Relaxed point defects in Hf4Zr3N8 (C2/m)

Each is one defect in a periodic cell, named by the atoms that it adds and removes. Nearby atoms may have rearranged, and its site needn't be the most stable one. Unless it was free, the lattice is the bulk crystal's, which may come from another functional.

O in place of one N atom (Hf24N47OZr18), relaxed in r2SCAN:
90
Lattice="-4.5171 9.0587 4.5307 -4.5171 -9.0587 4.5307 9.0666 4.5294 4.5309" pbc="T T T"
O -0.021 0 2.146
N -2.248 -2.223 2.264
N -2.248 2.224 2.262
Zr -0.001 2.348 2.265
N 2.256 2.286 2.263
Zr 4.53 2.269 2.271
N -4.516 -6.898 4.545
Hf -2.248 -6.787 4.535
Hf 0.011 -4.533 4.539
N 0.01 -2.352 4.514
Hf -2.255 -2.269 4.527
N -4.519 -2.176 4.533
Hf -4.521 0 4.543
N -2.341 0 4.494
N 2.359 0 4.534
Hf 4.543 0 4.539
N -4.52 2.176 4.534
N 4.54 2.174 4.535
Hf -2.254 2.269 4.525
Hf 2.28 2.264 4.526
Hf 6.797 2.258 4.532
N 0.014 2.353 4.516
Hf 0.014 4.533 4.542
N 2.191 4.531 4.515
N 0.015 6.7 4.53
Hf -2.247 6.786 4.532
Hf 2.276 6.795 4.532
N -4.518 6.897 4.545
N -2.164 -4.53 4.556
N -2.163 4.53 4.557
N 6.902 4.53 4.566
N 0.004 -4.521 6.704
N -4.535 0 6.7
N 4.51 -0.008 6.704
N 0.008 4.52 6.702
N 4.507 9.069 6.702
Hf -2.228 -4.526 6.804
Zr 2.265 -4.528 6.792
Zr -4.516 -2.281 6.795
N -2.249 -2.287 6.796
Zr 0.017 -2.258 6.792
Zr 4.544 -2.253 6.791
N -6.777 -2.23 6.797
N 2.281 -2.238 6.798
Hf -6.767 0 6.793
Zr -2.244 -0.001 6.795
Hf 2.275 -0.001 6.792
Zr 6.797 0 6.802
N -6.776 2.23 6.798
N 2.276 2.237 6.797
Zr 4.546 2.247 6.802
Zr -4.51 2.28 6.793
N -2.247 2.287 6.797
Zr 0.013 2.261 6.794
Hf -2.231 4.527 6.803
Zr 2.291 4.529 6.795
Hf 6.718 4.53 6.791
Zr -4.511 6.714 6.794
N -2.258 6.771 6.793
Zr 0.009 6.788 6.804
N 2.282 6.82 6.797
Zr 4.553 6.814 6.803
Zr -2.159 9.058 6.792
Hf 2.266 9.059 6.793
Zr 6.797 9.057 6.802
N -4.481 -4.54 6.887
N 0.036 0.003 6.887
N -4.486 4.539 6.887
N 4.568 4.529 6.887
N 0.037 9.057 6.885
N 2.195 0.001 9.038
N -2.328 4.528 9.046
N 2.195 9.058 9.038
Hf 2.28 -2.257 9.064
N 0.019 -2.171 9.061
N -6.868 0 9.056
N -2.157 0 9.078
Hf 0.019 0 9.06
N 0.02 2.174 9.062
Hf -2.245 2.264 9.065
Hf 2.286 2.259 9.063
N -4.506 2.358 9.058
N 2.375 4.529 9.084
Hf -2.241 6.794 9.059
Hf 2.286 6.799 9.062
N 0.025 6.882 9.067
N -2.229 2.24 11.327
Zr 0.033 2.249 11.323
N 0.047 4.528 11.442
Hf 0.032 4.529 13.559

C in place of one N atom (CHf24N47Zr18), relaxed in r2SCAN:
90
Lattice="-4.5171 9.0587 4.5307 -4.5171 -9.0587 4.5307 9.0666 4.5294 4.5309" pbc="T T T"
Hf 0.002 0.002 0.003
N 0 -0.011 2.166
N -2.252 -2.252 2.263
Zr 0.008 -2.263 2.269
Hf -2.258 0.016 2.268
C -2.255 2.25 2.266
Zr -0.005 2.263 2.265
N 2.283 2.294 2.27
Zr -2.253 4.52 2.263
N -4.501 -6.888 4.52
Hf -2.247 -6.795 4.538
Hf 0.014 -4.527 4.531
N 0.011 -2.356 4.532
Hf -2.257 -2.263 4.528
N -4.516 -2.174 4.534
Hf -4.512 0.006 4.53
N -2.342 -0.012 4.526
Hf 4.542 0.001 4.531
N -4.528 2.171 4.543
N 4.542 2.173 4.535
Hf -2.252 2.266 4.514
Hf 2.283 2.268 4.528
Hf 6.803 2.268 4.532
N 0.028 2.362 4.544
Hf 0.011 4.528 4.529
N 2.189 4.534 4.514
N 6.897 4.517 4.539
N 0.016 6.705 4.531
Hf -2.246 6.798 4.535
Hf 2.272 6.795 4.538
N -4.512 6.889 4.53
N -2.162 -4.528 4.551
N 2.367 0.003 4.552
N -2.159 4.542 4.559
N -0.004 -4.525 6.699
N -4.533 -0.001 6.701
N 4.526 0.001 6.7
N 0 4.532 6.701
N 4.517 9.07 6.697
Hf -2.244 -4.529 6.796
Zr -4.51 -2.261 6.793
N -2.242 -2.288 6.8
Zr 0.023 -2.261 6.792
Zr 4.54 -2.266 6.796
N -6.777 -2.226 6.801
N 2.279 -2.235 6.785
Hf -6.771 0.01 6.796
Zr -2.249 0.004 6.8
Hf 2.284 -0.001 6.797
N -6.773 2.239 6.797
N 2.28 2.241 6.793
Zr -4.503 2.265 6.8
N -2.243 2.292 6.807
Zr 0.013 2.266 6.802
Zr 4.55 2.265 6.803
Zr -6.776 4.518 6.8
Hf -2.243 4.528 6.799
Zr 2.28 4.533 6.801
N -2.254 6.769 6.789
Zr 0.008 6.795 6.8
N 2.273 6.822 6.796
Zr 4.56 6.795 6.798
Zr -2.238 9.062 6.797
Hf 2.28 9.058 6.795
N -4.477 -4.519 6.896
N 0.039 0.004 6.895
N -4.491 4.531 6.896
N 4.554 4.519 6.897
N 0.041 9.062 6.893
N 0.01 -2.167 9.049
N -6.854 0 9.039
N 2.198 0.012 9.033
N -2.327 4.533 9.043
N 2.198 9.06 9.046
Hf 2.289 -2.267 9.079
N -2.153 0.004 9.08
Hf 0.027 -0.001 9.065
N 0.024 2.175 9.06
Hf -2.242 2.266 9.071
Hf 2.293 2.269 9.063
N -4.505 2.357 9.062
N 2.375 4.528 9.085
Hf -2.237 6.797 9.051
Hf 2.286 6.794 9.056
N 0.025 6.886 9.064
N -2.225 2.24 11.336
Zr -4.485 2.269 11.325
Zr 0.027 2.27 11.323
Zr -2.234 4.534 11.323
N 0.055 4.529 11.424

F in place of one N atom (FHf24N47Zr18), relaxed in r2SCAN:
90
Lattice="-4.5171 9.0587 4.5307 -4.5171 -9.0587 4.5307 9.0666 4.5294 4.5309" pbc="T T T"
F 0 0.003 2.221
N -2.241 -2.21 2.264
N -2.243 2.216 2.259
N 2.252 2.283 2.263
Zr 4.54 2.283 2.281
Zr -0.002 2.456 2.255
Hf -2.244 -6.784 4.542
Hf 0.011 -4.542 4.548
N 0.012 -2.355 4.495
Hf -2.251 -2.268 4.519
N -4.519 -2.177 4.537
N -2.344 0.002 4.474
N 2.366 0.002 4.516
Hf 4.555 0.004 4.548
N -4.52 2.179 4.538
N 4.544 2.178 4.542
Hf -2.249 2.272 4.514
Hf 2.282 2.265 4.518
Hf 6.799 2.257 4.54
N 0.018 2.359 4.499
N 2.197 4.535 4.52
N 0.02 6.706 4.534
Hf -2.242 6.786 4.538
N -4.513 -6.911 4.56
N -2.162 -4.531 4.565
Hf -4.527 0.001 4.553
N -2.16 4.534 4.565
Hf 0.017 4.545 4.554
N 6.92 4.532 4.586
N -4.514 6.914 4.561
N 0.012 -4.511 6.713
N -4.536 0.002 6.706
N 4.5 -0.014 6.712
N 0.016 4.513 6.708
N 4.504 9.077 6.706
Hf -2.201 -4.513 6.812
Zr 2.246 -4.525 6.78
Zr -4.513 -2.276 6.798
N -2.246 -2.28 6.796
Zr 0.02 -2.251 6.788
N -6.775 -2.221 6.799
N 2.284 -2.236 6.797
Zr 4.546 -2.23 6.781
Hf -6.747 0.001 6.784
Zr -2.239 0.001 6.791
Hf 2.27 -0.001 6.787
Zr 6.785 -0.002 6.813
N -6.773 2.224 6.802
N 2.273 2.236 6.796
Zr 4.543 2.226 6.809
Zr -4.505 2.279 6.796
N -2.244 2.283 6.796
Zr 0.013 2.257 6.791
Hf -2.207 4.517 6.812
Zr 2.287 4.53 6.8
Hf 6.61 4.53 6.781
Zr -4.512 6.608 6.785
N -2.262 6.776 6.791
Zr 0.017 6.776 6.816
N 2.287 6.822 6.801
Zr 4.551 6.838 6.81
Zr -2.053 9.06 6.783
Hf 2.266 9.061 6.794
Zr 6.788 9.065 6.809
N -4.475 -4.517 6.883
N 0.038 0.005 6.88
N -4.479 4.519 6.882
N 4.546 4.532 6.882
N 0.061 9.058 6.881
N 2.197 0.001 9.033
N 2.202 9.061 9.039
Hf -2.238 -2.259 9.064
Hf 2.28 -2.25 9.071
N 0.02 -2.169 9.06
N -6.879 0.002 9.073
N -2.156 0.001 9.076
Hf 0.021 -0.001 9.055
N 0.022 2.175 9.062
Hf -2.244 2.261 9.069
Hf 2.288 2.254 9.066
N -4.503 2.355 9.06
N -2.322 4.526 9.051
N 2.373 4.53 9.089
Hf -2.24 6.797 9.052
Hf 2.291 6.805 9.067
N 0.03 6.882 9.074
N -2.218 2.244 11.331
Zr 0.039 2.23 11.312
N 0.048 4.531 11.444
Hf 0.035 4.531 13.478

B in place of one N atom (BHf24N47Zr18), relaxed in r2SCAN:
90
Lattice="-4.5171 9.0587 4.5307 -4.5171 -9.0587 4.5307 9.0666 4.5294 4.5309" pbc="T T T"
Hf -0.001 0.004 0.005
N 0.013 -0.024 2.164
N -2.25 -2.269 2.262
Zr 0.01 -2.261 2.268
Hf -2.258 -0.001 2.268
B -2.255 2.26 2.266
Zr 0.01 2.258 2.266
N 2.295 2.296 2.272
N -4.487 -6.892 4.507
Hf -2.247 -6.799 4.541
N -2.161 -4.529 4.549
Hf 0.015 -4.528 4.531
N 0.009 -2.358 4.531
Hf -2.261 -2.262 4.529
N -4.519 -2.175 4.536
Hf -4.51 0.009 4.527
N -2.344 -0.028 4.539
N 4.543 2.172 4.536
Hf -2.252 2.264 4.532
Hf 2.285 2.271 4.528
Hf 6.803 2.27 4.53
Hf 0.006 4.525 4.526
N 2.189 4.536 4.515
N 6.899 4.502 4.526
N 0.018 6.706 4.532
Hf -2.244 6.8 4.537
Hf 2.269 6.796 4.539
N -4.51 6.89 4.528
N 2.369 0.004 4.551
N -4.542 2.168 4.556
N 0.044 2.365 4.558
N -2.157 4.555 4.57
N -0.004 -4.524 6.698
N -4.535 -0.004 6.704
N 4.528 0.001 6.699
N 0.002 4.535 6.703
N 4.508 9.081 6.694
Zr -6.769 -4.528 6.794
Hf -2.244 -4.53 6.798
Zr -4.51 -2.258 6.792
N -2.241 -2.287 6.801
Zr 0.024 -2.259 6.79
Zr 4.536 -2.269 6.795
N -6.778 -2.217 6.801
N 2.277 -2.233 6.773
Hf -6.77 0.017 6.796
Zr -2.251 0.008 6.802
Hf 2.284 -0.001 6.796
N -6.773 2.241 6.797
N 2.278 2.242 6.793
Zr -4.498 2.262 6.801
N -2.241 2.292 6.818
Zr 0.01 2.267 6.805
Zr 4.551 2.266 6.807
Zr -6.778 4.51 6.8
Hf -2.242 4.527 6.8
Zr 2.278 4.536 6.801
N -2.258 6.77 6.786
Zr 0.003 6.795 6.799
N 2.262 6.821 6.795
Zr 4.546 6.793 6.797
Zr -2.236 9.065 6.796
Hf 2.28 9.057 6.794
N -4.466 -4.508 6.899
N 0.037 0.006 6.895
N -4.494 4.53 6.898
N 4.541 4.506 6.899
N 0.041 9.063 6.893
N -0.004 -2.165 9.035
N -6.851 -0.002 9.037
N 2.195 0.027 9.02
N -2.327 4.534 9.042
Hf -2.236 6.798 9.046
N 2.197 9.058 9.049
Hf 2.289 -2.272 9.061
N -2.154 0.007 9.079
Hf 0.031 -0.005 9.069
N 0.024 2.177 9.059
Hf -2.242 2.266 9.076
Hf 2.295 2.271 9.062
N -4.505 2.357 9.062
N 2.373 4.525 9.087
Hf 2.285 6.791 9.053
N 0.024 6.887 9.064
Hf 0.025 9.06 9.061
N -2.221 2.24 11.339
Zr -4.478 2.27 11.325
Zr 0.025 2.272 11.321
Zr -2.233 4.535 11.321
N 0.058 4.527 11.422

P in place of one N atom (Hf24N47PZr18), relaxed in r2SCAN:
90
Lattice="-4.5171 9.0587 4.5307 -4.5171 -9.0587 4.5307 9.0666 4.5294 4.5309" pbc="T T T"
N 0.003 0.002 2.121
Zr -0.008 -2.256 2.271
Zr 2.269 0.001 2.263
Zr -0.012 2.259 2.27
N 2.26 2.283 2.271
Hf -2.324 -2.42 4.529
N 0.029 -2.399 4.532
Hf 2.268 -2.259 4.531
Hf -4.506 0.001 4.532
P -1.869 0.001 4.527
N 2.356 0.002 4.55
Hf 4.531 -0.003 4.53
N 4.536 2.169 4.529
Hf 2.269 2.265 4.534
Hf -2.316 2.423 4.527
N 0.036 2.402 4.537
Hf 0.014 4.541 4.538
N 2.194 4.53 4.522
N 6.89 4.532 4.488
N 0.021 6.715 4.54
Hf -2.245 6.808 4.532
N -2.169 -4.588 4.556
N -2.164 4.592 4.554
Hf 2.281 6.769 4.554
Hf 6.744 4.53 6.64
N -0.01 -4.53 6.704
N -4.546 0.002 6.71
N 4.521 -0.004 6.696
N -0.005 4.533 6.708
N 4.533 9.066 6.71
Hf -2.241 -4.547 6.824
Zr -4.508 -2.265 6.806
N -2.255 -2.324 6.833
Zr 0.006 -2.258 6.789
N -6.776 -2.227 6.796
N 2.268 -2.231 6.788
Hf -6.769 0.002 6.79
Hf 2.275 0.006 6.797
N -6.776 2.231 6.795
N 2.265 2.24 6.796
Zr -4.504 2.269 6.806
N -2.259 2.328 6.828
Zr -0.004 2.263 6.795
Zr 4.545 2.257 6.787
N 6.798 2.258 6.757
Zr 2.283 4.529 6.808
Hf -2.243 4.551 6.822
N -2.261 6.779 6.796
Zr 0.011 6.802 6.803
N 2.284 6.818 6.809
Zr 4.553 6.805 6.795
N 6.798 6.804 6.757
Hf 2.283 9.056 6.807
Zr 0.021 11.317 6.797
N -4.487 -4.53 6.897
N 0.057 0.005 6.936
N -4.497 4.532 6.895
N 4.556 4.531 6.881
N 0.039 9.058 6.894
Zr -2.315 0.001 6.953
Hf 2.294 -2.235 9.045
N -6.855 0.003 9.033
N 2.207 0.009 9.041
N -2.328 4.532 9.043
N 2.195 9.052 9.045
Hf 2.288 11.298 9.045
N 4.551 -2.353 9.056
N 0.022 -2.168 9.061
N -2.151 0.001 9.143
Hf 0.025 0.006 9.072
N 0.024 2.18 9.062
Hf -6.769 2.255 9.062
N -4.504 2.346 9.066
Hf -2.239 2.29 9.081
Hf 2.294 2.273 9.06
N 4.538 2.342 9.06
Hf -4.507 4.52 9.065
N 2.395 4.531 9.082
N 4.538 6.717 9.064
Hf 2.288 6.788 9.06
N 0.021 6.884 9.061
N 4.55 11.417 9.059
Zr 2.303 0.021 11.303
N -2.228 2.237 11.331
Zr 0.029 2.27 11.324
Zr -2.236 4.532 11.318
Zr 0.019 6.79 11.316
Zr 2.288 9.042 11.308
N 0.056 4.531 11.408
Hf 0.039 4.531 13.576

Se in place of one N atom (Hf24N47SeZr18), relaxed in r2SCAN:
90
Lattice="-4.5171 9.0587 4.5307 -4.5171 -9.0587 4.5307 9.0666 4.5294 4.5309" pbc="T T T"
N -0.014 0.002 2.11
Zr -0.013 -2.272 2.26
Zr 2.263 0.002 2.263
Zr -0.015 2.274 2.259
N 2.259 2.275 2.273
Hf -2.34 -2.503 4.515
N 0.011 -2.408 4.533
Hf 2.262 -2.26 4.53
N -4.512 -2.176 4.531
Se -1.754 0 4.527
N 2.346 0 4.546
Hf 4.526 -0.003 4.529
N -4.512 2.176 4.533
N 4.532 2.167 4.525
Hf 2.263 2.263 4.539
N 0.015 2.41 4.534
Hf -2.332 2.504 4.526
Hf 0.022 4.55 4.538
N 2.198 4.523 4.528
N 6.885 4.532 4.475
N 0.018 6.719 4.54
Hf -2.244 6.802 4.532
N -2.174 -4.599 4.567
N -2.169 4.602 4.558
Hf 2.286 6.766 4.559
Hf 6.726 4.53 6.562
N -0.006 -4.534 6.708
N -4.53 0.002 6.697
N 4.51 -0.006 6.695
N 0 4.538 6.712
N 4.528 9.067 6.714
Hf -2.234 -4.553 6.84
Zr -4.504 -2.274 6.814
N -2.254 -2.315 6.817
Zr 0 -2.268 6.802
Zr 4.537 -2.262 6.787
N -6.773 -2.217 6.792
N 2.267 -2.23 6.78
Hf -6.775 0.002 6.801
Hf 2.266 0.006 6.791
N 2.263 2.24 6.797
Zr 4.544 2.247 6.779
Zr -4.502 2.278 6.814
N -2.259 2.32 6.814
Zr -0.006 2.273 6.804
N 6.796 2.276 6.768
Zr 2.278 4.53 6.791
Hf -2.239 4.556 6.834
N -2.261 6.787 6.799
Zr 0.013 6.803 6.799
N 2.284 6.818 6.822
Zr 4.556 6.814 6.788
N 6.801 6.786 6.769
Hf 2.282 9.056 6.802
Zr 0.019 11.316 6.798
N -4.482 -4.527 6.895
N 0.035 0.004 6.943
N -4.492 4.53 6.893
N 4.571 4.531 6.892
N 0.032 9.058 6.894
Zr -2.332 0.001 7.035
Hf 2.297 -2.218 9.041
N -6.856 0.002 9.032
N 2.21 0.017 9.031
N -2.327 4.538 9.049
N 2.194 9.045 9.037
Hf 2.291 11.277 9.049
N 4.552 -2.349 9.053
N 0.024 -2.171 9.064
Hf 0.032 0.006 9.08
N 0.029 2.184 9.067
Hf -6.768 2.263 9.056
N -4.504 2.342 9.071
Hf -2.232 2.295 9.08
Hf 2.286 2.258 9.058
Hf -4.497 4.512 9.066
N 2.413 4.531 9.081
Hf 4.522 4.53 9.062
Hf 2.28 6.807 9.067
N 0.02 6.884 9.059
N 4.55 11.414 9.055
N -2.157 0.002 9.158
Zr 2.307 0.026 11.298
N -2.227 2.238 11.333
Zr 0.032 2.265 11.327
Zr -2.235 4.531 11.319
N 2.291 6.749 11.322
Zr 2.289 9.036 11.303
N 0.06 4.531 11.404
Hf 0.046 4.532 13.569

H in place of one N atom (HHf24N47Zr18), relaxed in r2SCAN:
90
Lattice="-4.5171 9.0587 4.5307 -4.5171 -9.0587 4.5307 9.0666 4.5294 4.5309" pbc="T T T"
Hf 0.003 0 0.012
H 0.005 0.002 2.123
Zr 0.001 2.367 2.249
Zr -2.267 -4.516 2.276
N 2.279 2.305 2.268
Zr 4.528 2.268 2.272
N -4.52 -6.885 4.536
Hf -2.254 -6.802 4.542
Hf 0.016 -4.533 4.545
N 0.013 -2.351 4.509
Hf -2.248 -2.251 4.519
Hf -4.531 0 4.55
N -2.343 -0.001 4.481
N 2.362 -0.003 4.531
Hf 4.545 -0.003 4.547
Hf -2.248 2.249 4.52
N 4.537 2.168 4.533
N 0.012 2.349 4.506
Hf 2.27 2.252 4.521
Hf 6.805 2.269 4.542
N -2.16 4.528 4.549
Hf 0.011 4.533 4.541
N 2.186 4.529 4.509
N 0.015 6.7 4.527
Hf -2.255 6.802 4.544
N -4.52 6.885 4.535
N -2.158 -4.528 4.552
N 6.879 4.53 4.55
N 0.004 -4.518 6.701
N -4.537 -0.001 6.701
N 4.51 -0.01 6.704
N 0.013 4.517 6.698
N 4.51 9.07 6.705
Hf -2.234 -4.532 6.799
Zr 2.294 -4.524 6.813
Zr -4.506 -2.252 6.799
N -2.248 -2.296 6.795
Zr 4.542 -2.278 6.81
N -6.772 -2.245 6.798
Zr 0.012 -2.246 6.794
N 2.279 -2.238 6.795
Hf -6.79 0 6.814
Zr -2.233 0 6.793
Hf 2.273 -0.005 6.8
N -6.772 2.243 6.799
Zr 0.003 2.241 6.79
N 2.273 2.236 6.795
Zr 4.549 2.248 6.804
Zr -4.502 2.252 6.801
N -2.252 2.299 6.797
N 6.802 2.291 6.799
Hf -2.234 4.533 6.796
Zr 2.282 4.526 6.792
Hf 6.652 4.528 6.769
Zr -4.513 6.693 6.783
N -2.243 6.754 6.799
Zr 0.002 6.796 6.798
N 2.278 6.82 6.8
Zr 4.553 6.808 6.803
N 6.805 6.767 6.797
Zr 6.796 9.045 6.803
Zr -2.125 9.058 6.772
Hf 2.28 9.061 6.801
N -4.487 -4.52 6.884
N 0.046 -0.001 6.886
N -4.488 4.52 6.886
N 4.538 4.527 6.876
N 0.062 9.06 6.882
N -6.842 0.001 9.033
N 2.193 0.003 9.045
N -2.328 4.529 9.044
Hf -2.243 6.802 9.048
N 2.196 9.055 9.045
Hf -2.239 -2.259 9.063
Hf 2.283 -2.266 9.069
N 0.018 -2.169 9.06
N -2.155 0.003 9.081
Hf 0.02 0.003 9.067
N 0.023 2.176 9.063
Hf -2.234 2.264 9.061
Hf 2.278 2.265 9.059
N -4.502 2.36 9.062
N 4.542 2.357 9.067
N 2.368 4.529 9.083
N 4.542 6.7 9.067
Hf 2.282 6.79 9.062
N 0.025 6.884 9.067
N -2.234 2.241 11.33
Zr 0.03 2.28 11.339
N 0.049 4.53 11.457

Cl in place of one N atom (ClHf24N47Zr18), relaxed in r2SCAN:
90
Lattice="-4.5171 9.0587 4.5307 -4.5171 -9.0587 4.5307 9.0666 4.5294 4.5309" pbc="T T T"
Zr -0.008 2.525 2.211
N 2.269 2.301 2.26
Cl 0.003 0.002 2.678
Hf -2.237 -6.782 4.543
N 0.014 -2.386 4.494
Hf -2.259 -2.275 4.509
N -2.376 0.002 4.476
N 2.393 0 4.516
N 4.546 2.177 4.539
Hf -2.259 2.279 4.507
Hf 2.286 2.273 4.509
Hf 6.797 2.25 4.542
N 0.016 2.389 4.494
N 2.197 4.539 4.515
Hf 0.018 4.554 4.55
N 0.021 6.717 4.534
Hf -2.237 6.784 4.541
N -4.513 6.907 4.55
N -4.514 -6.903 4.551
N -2.163 -4.533 4.563
N -2.163 4.537 4.556
N 6.909 4.532 4.576
N 0.015 -4.512 6.712
N -4.54 0.001 6.7
N 4.502 -0.016 6.711
N 0.007 4.515 6.704
Hf 6.553 4.531 6.742
Zr -4.519 6.539 6.745
Zr -1.988 9.061 6.743
N 4.513 9.079 6.699
Zr 0.039 -6.771 6.81
Hf -2.192 -4.501 6.812
Zr 2.253 -4.526 6.782
Zr -4.514 -2.261 6.8
N -2.243 -2.274 6.788
Zr 0.023 -2.251 6.78
N -6.776 -2.215 6.796
N 2.285 -2.236 6.783
Zr 4.546 -2.236 6.784
Hf -6.754 0.001 6.785
Zr -2.237 0 6.783
Hf 2.268 -0.002 6.778
Zr 6.781 -0.017 6.814
N -6.775 2.218 6.801
N 2.268 2.233 6.785
Zr 4.53 2.219 6.807
Zr -4.508 2.263 6.802
N -2.244 2.276 6.785
Zr 0.014 2.256 6.781
N 6.803 2.3 6.79
Hf -2.202 4.505 6.809
Zr 2.274 4.53 6.8
N -2.249 6.758 6.786
Zr 0.03 6.772 6.812
N 2.289 6.823 6.802
Zr 4.54 6.843 6.802
N 6.804 6.765 6.784
Hf 2.281 9.063 6.796
N -4.471 -4.465 6.88
N 0.037 0.005 6.868
N -4.476 4.467 6.883
N 4.5 4.531 6.879
N 0.108 9.058 6.88
Hf 0.022 0.002 9.047
N 2.196 0.005 9.025
N -2.317 4.522 9.049
Hf -2.233 6.789 9.04
N 2.211 9.057 9.041
Hf -2.237 -2.253 9.061
N 0.02 -2.167 9.052
Hf 2.272 -2.243 9.065
N -6.874 0.002 9.064
N -2.152 0.003 9.071
N 0.022 2.177 9.056
N -4.499 2.345 9.064
Hf -2.239 2.256 9.061
Hf 2.282 2.257 9.057
N 4.542 2.352 9.065
Hf -4.502 4.508 9.078
N 2.36 4.53 9.091
Hf 4.53 4.53 9.08
N 4.544 6.708 9.064
Hf 2.291 6.802 9.066
N 0.031 6.878 9.072
Hf 0.045 9.06 9.078
Zr 2.265 0.021 11.33
N -2.21 2.245 11.329
Zr 0.039 2.237 11.309
N 0.047 4.53 11.457
Hf 0.035 4.531 13.495
